Relaxed surfaces of Li2GaRhTi2O8 (P212121)

Miller indices refer to the conventional cell with roughly a = 8.3 Å, b = 8.3 Å, c = 8.3 Å. A slab's termination, or an adsorbate's site, needn't be the most stable one. Unless it was free, the lattice is the bulk crystal's, which may come from another functional.

A (010) slab with NH3 added as an adsorbate (4 Ga, 3 H, 8 Li, 1 N, 32 O, 4 Rh and 8 Ti atoms), relaxed in r2SCAN with the first 29 atoms held:
60
Lattice="8.2704 0 0 0 8.3422 0 0 0 23.0017" pbc="T T F"
Li 1.766 1.51 6.485
O 3.381 0.843 6.928
O 7.138 1.036 7.094
Li 1.094 5.33 7.091
O 3.113 5.395 7.131
O 1.247 7.5 7.111
O 5.161 2.995 7.196
O 0.972 3.092 7.178
Rh 7.189 3.065 7.228
O 7.285 5.089 7.206
O 5.094 7.431 7.196
Ti 5.18 1.022 7.415
Ti 3.104 7.249 7.4
Ga 4.109 4.224 8.12
Ga 0.012 0.01 8.17
Ti 1.122 3.194 9.006
Ti 7.272 5.261 8.971
O 0.878 5.073 9.137
O 5.097 0.969 9.202
O 1.025 1.198 9.222
O 7.329 3.244 9.162
O 7.243 7.194 9.189
Rh 5.167 7.285 9.216
O 3.154 7.38 9.197
Li 3.095 1.047 9.336
O 2.997 3.194 9.251
O 5.234 5.216 9.296
Li 2.028 6.201 10.213
Li 6.163 2.142 10.288
Li 7.233 7.292 11.14
O 1.092 3.131 11.212
O 7.115 5.158 11.25
O 7.285 0.958 11.309
Rh 1.031 1.063 11.285
O 3.097 1.178 11.309
O 3.207 5.107 11.317
O 5.157 7.162 11.291
O 0.96 7.374 11.291
O 5.012 3.272 11.375
Ti 3.133 3.14 11.538
Ti 5.214 5.165 11.494
Ga 4.122 0.015 12.319
Ga 8.22 4.129 12.369
Ti 7.258 1.086 13.103
Ti 1.06 7.31 13.072
O 0.971 0.911 13.306
O 3.171 3.23 13.324
O 5.123 5.247 13.339
O 1.01 5.339 13.319
Rh 3.066 5.254 13.333
O 5.393 0.798 13.403
O 7.256 2.941 13.386
Li 5.25 3.007 13.354
O 3 7.319 13.416
O 7.547 7.509 13.619
Li 5.866 6.928 13.86
N 2.875 5.203 15.391
H 1.899 4.965 15.551
H 3.457 4.473 15.785
H 3.084 6.092 15.835

A (010) slab (4 Ga, 8 Li, 32 O, 4 Rh and 8 Ti atoms), relaxed in HSE06+D4 with the first 29 atoms held:
56
Lattice="8.2704 0 0 0 8.3422 0 0 0 23.0017" pbc="T T F"
Li 1.766 1.51 6.485
O 3.381 0.843 6.928
O 7.138 1.036 7.094
Li 1.094 5.33 7.091
O 3.113 5.395 7.131
O 1.247 7.5 7.111
O 5.161 2.995 7.196
O 0.972 3.092 7.178
Rh 7.189 3.065 7.228
O 7.285 5.089 7.206
O 5.094 7.431 7.196
Ti 5.18 1.022 7.415
Ti 3.104 7.249 7.4
Ga 4.109 4.224 8.12
Ga 0.012 0.01 8.17
Ti 1.122 3.194 9.006
Ti 7.272 5.261 8.971
O 0.878 5.073 9.137
O 5.097 0.969 9.202
O 1.025 1.198 9.222
O 7.329 3.244 9.162
O 7.243 7.194 9.189
Rh 5.167 7.285 9.216
O 3.154 7.38 9.197
Li 3.095 1.047 9.336
O 2.997 3.194 9.251
O 5.234 5.216 9.296
Li 2.028 6.201 10.213
Li 6.163 2.142 10.288
Li 7.223 7.321 11.133
O 1.114 3.113 11.168
O 7.12 5.143 11.219
O 7.3 0.967 11.287
Rh 1.031 1.057 11.253
O 3.094 1.156 11.293
O 5.01 3.277 11.309
O 3.202 5.091 11.318
O 5.155 7.135 11.259
O 0.949 7.387 11.281
Ti 5.252 5.145 11.446
Ti 3.153 3.079 11.477
Ga 8.256 4.113 12.329
Ga 4.137 8.328 12.305
Ti 1.022 7.336 13.049
Ti 7.212 1.096 13.065
O 3.146 3.27 13.223
Rh 3.043 5.277 13.233
O 1.026 5.359 13.244
O 0.933 0.898 13.259
O 5.367 0.902 13.31
O 7.256 2.943 13.313
Li 5.223 3.013 13.337
O 5.084 5.222 13.263
O 2.968 7.298 13.347
O 7.497 7.511 13.542
Li 6.014 6.634 13.988

A (010) slab with CO added as an adsorbate (1 C, 4 Ga, 8 Li, 33 O, 4 Rh and 8 Ti atoms), relaxed in HSE06+D4 with the first 29 atoms held:
58
Lattice="8.2704 0 0 0 8.3422 0 0 0 23.0017" pbc="T T F"
Li 1.766 1.51 6.485
O 3.381 0.843 6.928
O 7.138 1.036 7.094
Li 1.094 5.33 7.091
O 3.113 5.395 7.131
O 1.247 7.5 7.111
O 5.161 2.995 7.196
O 0.972 3.092 7.178
Rh 7.189 3.065 7.228
O 7.285 5.089 7.206
O 5.094 7.431 7.196
Ti 5.18 1.022 7.415
Ti 3.104 7.249 7.4
Ga 4.109 4.224 8.12
Ga 0.012 0.01 8.17
Ti 1.122 3.194 9.006
Ti 7.272 5.261 8.971
O 0.878 5.073 9.137
O 5.097 0.969 9.202
O 1.025 1.198 9.222
O 7.329 3.244 9.162
O 7.243 7.194 9.189
Rh 5.167 7.285 9.216
O 3.154 7.38 9.197
Li 3.095 1.047 9.336
O 2.997 3.194 9.251
O 5.234 5.216 9.296
Li 2.028 6.201 10.213
Li 6.163 2.142 10.288
Li 7.215 7.314 11.137
Rh 1.029 1.062 11.249
O 1.113 3.118 11.162
O 7.107 5.15 11.224
O 7.297 0.971 11.281
O 3.088 1.171 11.294
O 5.006 3.282 11.297
O 5.157 7.141 11.258
O 0.943 7.394 11.263
O 3.21 5.097 11.37
Ti 5.219 5.154 11.436
Ti 3.152 3.115 11.465
Ga 8.251 4.123 12.315
Ga 4.132 8.333 12.295
Ti 1.019 7.347 13.029
Ti 7.208 1.1 13.058
O 3.149 3.254 13.232
O 1.023 5.369 13.229
O 0.931 0.902 13.257
O 5.363 0.916 13.298
O 7.259 2.948 13.306
Li 5.232 2.994 13.312
O 5.087 5.208 13.274
O 2.96 7.296 13.325
Rh 3.056 5.247 13.39
O 7.492 7.512 13.523
Li 6.054 6.592 13.993
C 2.969 5.194 15.236
O 2.92 5.117 16.364

A (010) slab with NH3 added as an adsorbate (4 Ga, 3 H, 8 Li, 1 N, 32 O, 4 Rh and 8 Ti atoms), relaxed in HSE06+D4 with the first 29 atoms held:
60
Lattice="8.2704 0 0 0 8.3422 0 0 0 23.0017" pbc="T T F"
Li 1.766 1.51 6.485
O 3.381 0.843 6.928
O 7.138 1.036 7.094
Li 1.094 5.33 7.091
O 3.113 5.395 7.131
O 1.247 7.5 7.111
O 5.161 2.995 7.196
O 0.972 3.092 7.178
Rh 7.189 3.065 7.228
O 7.285 5.089 7.206
O 5.094 7.431 7.196
Ti 5.18 1.022 7.415
Ti 3.104 7.249 7.4
Ga 4.109 4.224 8.12
Ga 0.012 0.01 8.17
Ti 1.122 3.194 9.006
Ti 7.272 5.261 8.971
O 0.878 5.073 9.137
O 5.097 0.969 9.202
O 1.025 1.198 9.222
O 7.329 3.244 9.162
O 7.243 7.194 9.189
Rh 5.167 7.285 9.216
O 3.154 7.38 9.197
Li 3.095 1.047 9.336
O 2.997 3.194 9.251
O 5.234 5.216 9.296
Li 2.028 6.201 10.213
Li 6.163 2.142 10.288
Li 7.227 7.306 11.115
O 1.105 3.119 11.177
O 7.105 5.154 11.215
O 7.294 0.962 11.29
Rh 1.028 1.064 11.252
O 3.082 1.185 11.288
O 5.01 3.277 11.331
O 3.219 5.096 11.292
O 5.152 7.151 11.267
O 0.951 7.389 11.268
Ti 3.147 3.137 11.49
Ti 5.21 5.16 11.45
Ga 4.107 0.009 12.281
Ga 8.227 4.125 12.32
Ti 1.034 7.315 13.032
Ti 7.234 1.083 13.065
O 5.383 0.812 13.343
O 0.939 0.896 13.26
O 7.254 2.933 13.325
Li 5.245 3.018 13.296
O 3.169 3.248 13.257
O 5.102 5.242 13.278
O 1.013 5.349 13.252
Rh 3.056 5.258 13.29
O 2.968 7.31 13.353
O 7.528 7.507 13.566
Li 5.888 6.865 13.79
N 2.865 5.221 15.334
H 1.892 4.988 15.506
H 3.447 4.495 15.732
H 3.079 6.111 15.767
